Relaxed point defects in Al4SeS3 (P63/mmc)

Each is one defect in a periodic cell, named by the atoms that it adds and removes. Nearby atoms may have rearranged, and its site needn't be the most stable one. Unless it was free, the lattice is the bulk crystal's, which may come from another functional.

One S vacancy (Al48S35Se12, charge +2), relaxed in HSE06:
95
Lattice="10.8239 6.2492 0 0 12.4984 0 0 0 16.0975" pbc="T T T"
Se 0.052 4.157 1.507
Se 7.156 4.16 1.507
Se 3.605 10.367 1.513
S 1.787 7.289 1.676
S 5.416 7.286 1.669
S 9.047 7.302 1.667
S 7.236 10.408 1.684
S 1.813 13.515 1.663
S 5.395 13.512 1.668
S 8.984 13.553 1.667
S 10.798 16.66 1.684
Al 0.017 2.04 2.738
Al 9.036 5.241 2.694
Al 3.604 8.279 2.746
Al 7.25 8.338 2.698
Al 1.771 11.422 2.698
Al 5.439 11.418 2.701
Al 8.996 11.491 2.693
Al 7.189 14.541 2.74
Al 10.776 14.591 2.702
Al 3.603 14.014 2.947
Al 1.38 5.484 2.955
Al 5.829 5.487 2.957
Al 0.002 2.042 5.319
Al 9.016 5.224 5.283
Al 3.608 8.291 5.327
Al 7.215 8.3 5.292
Al 1.793 11.474 5.288
Al 5.419 11.471 5.288
Al 9.019 11.476 5.283
Al 7.208 14.543 5.321
Al 10.814 14.553 5.293
Al 1.79 5.236 5.477
Al 5.423 5.237 5.481
Al 3.606 14.523 5.472
S 7.221 10.406 6.245
S 10.817 16.659 6.247
S 3.606 4.153 6.331
S 9.017 7.279 6.309
S 9.017 13.529 6.314
S 1.799 7.32 6.376
S 5.412 7.32 6.383
S 1.773 13.512 6.377
S 5.438 13.51 6.376
Se 3.606 10.411 6.479
Se 10.785 10.383 6.542
Se 7.253 16.633 6.546
Se 3.611 2.091 9.602
Se 0 8.344 9.604
Se 7.223 8.34 9.602
S 1.808 5.213 9.743
S 5.417 5.216 9.742
S 9.018 5.214 9.749
S 3.611 8.341 9.747
S 0.003 2.093 9.754
S 1.811 11.466 9.755
S 5.415 11.468 9.751
S 9.025 11.463 9.751
S 7.221 14.59 9.752
Al 1.775 1.032 10.783
Al 0.004 4.175 10.776
Al 3.614 4.212 10.772
Al 7.218 4.174 10.776
Al 1.838 7.28 10.773
Al 5.385 7.282 10.774
Al 9.055 7.278 10.78
Al 3.615 10.422 10.777
Al 0.002 10.463 10.779
Al 7.219 10.46 10.779
Al 5.448 13.531 10.782
Al 8.993 13.527 10.781
Al 3.611 4.213 13.342
Al 1.839 7.279 13.347
Al 5.383 7.283 13.346
Al 1.777 1.03 13.356
Al 0.006 4.178 13.352
Al 7.221 4.175 13.352
Al 9.057 7.279 13.354
Al 3.614 10.424 13.354
Al 0.005 10.462 13.352
Al 7.218 10.463 13.352
Al 5.446 13.53 13.356
Al 8.996 13.528 13.354
S 0.005 2.097 14.385
S 1.811 5.215 14.384
S 5.413 5.216 14.378
S 9.022 5.214 14.387
S 3.609 8.341 14.381
S 1.811 11.463 14.388
S 5.413 11.466 14.389
S 9.025 11.462 14.387
S 7.221 14.592 14.384
Se 3.61 2.1 14.533
Se 0.007 8.342 14.53
Se 7.218 8.341 14.527

One S vacancy (Al48S35Se12, charge -2), loosely relaxed in HSE06:
95
Lattice="10.8239 6.2492 0 0 12.4984 0 0 0 16.0975" pbc="T T T"
Se 0.211 4.213 1.583
Se 7.087 4.21 1.567
Se 3.644 10.415 1.594
S 1.937 1.157 1.744
S 5.408 7.18 1.697
S 9.076 7.334 1.714
S 1.757 7.397 1.661
S 7.306 10.383 1.725
S 5.469 13.49 1.68
S 9.045 13.553 1.721
S 10.821 16.754 1.717
Al 0.094 2.096 2.736
Al 4.741 4.882 2.69
Al 8.967 5.238 2.675
Al 3.642 8.207 2.686
Al 7.179 8.268 2.674
Al 0.008 8.395 2.713
Al 5.506 11.472 2.719
Al 9.132 11.466 2.715
Al 1.832 11.577 2.723
Al 7.198 14.594 2.693
Al 3.837 2.263 2.795
Al 2.136 5.367 2.764
Al 5.227 5.118 5.181
Al 9.001 5.208 5.248
Al 3.6 8.239 5.247
Al 7.17 8.285 5.249
Al 0.006 2.046 5.322
Al 1.759 5.214 5.295
Al 0.008 8.317 5.28
Al 1.766 11.498 5.289
Al 5.441 11.491 5.28
Al 9.021 11.453 5.286
Al 3.581 14.485 5.325
Al 7.188 14.554 5.264
S 5.388 7.213 6.274
S 8.992 7.275 6.288
S 7.212 10.38 6.274
S 9.012 13.536 6.295
S 10.793 16.664 6.286
S 3.515 4.096 6.365
Se 7.155 4.176 6.429
S 1.795 7.297 6.353
Se 3.605 10.388 6.429
S 1.749 13.499 6.424
S 5.444 13.52 6.382
Se 10.777 10.384 6.561
Se 3.611 2.085 9.621
Se 0.002 8.336 9.624
Se 7.215 8.336 9.618
S 0.001 2.087 9.792
S 1.805 5.212 9.778
S 5.418 5.213 9.776
S 9.018 5.209 9.778
S 3.612 8.335 9.781
S 1.811 11.458 9.786
S 5.414 11.461 9.784
S 9.021 11.458 9.784
S 7.219 14.587 9.783
Al 1.782 1.028 10.807
Al 0.003 4.173 10.805
Al 3.613 4.203 10.793
Al 7.216 4.17 10.806
Al 1.836 7.277 10.803
Al 5.388 7.277 10.806
Al 9.045 7.276 10.801
Al 3.614 10.415 10.804
Al 7.217 10.449 10.805
Al 0 10.454 10.802
Al 5.443 13.529 10.806
Al 8.993 13.526 10.805
Al 1.782 1.032 13.382
Al 0.004 4.168 13.385
Al 3.612 4.204 13.364
Al 7.221 4.17 13.387
Al 1.839 7.282 13.376
Al 5.386 7.28 13.38
Al 9.047 7.279 13.376
Al 3.609 10.422 13.382
Al 0.001 10.458 13.376
Al 7.221 10.453 13.381
Al 5.444 13.529 13.383
Al 8.993 13.527 13.378
S 0.001 2.084 14.398
S 1.811 5.213 14.394
S 5.41 5.209 14.395
S 9.024 5.215 14.402
S 3.612 8.342 14.398
S 1.805 11.465 14.402
S 5.413 11.461 14.4
S 9.026 11.461 14.402
S 7.22 14.585 14.401
Se 3.612 2.096 14.561
Se 0.003 8.34 14.551
Se 7.218 8.338 14.56
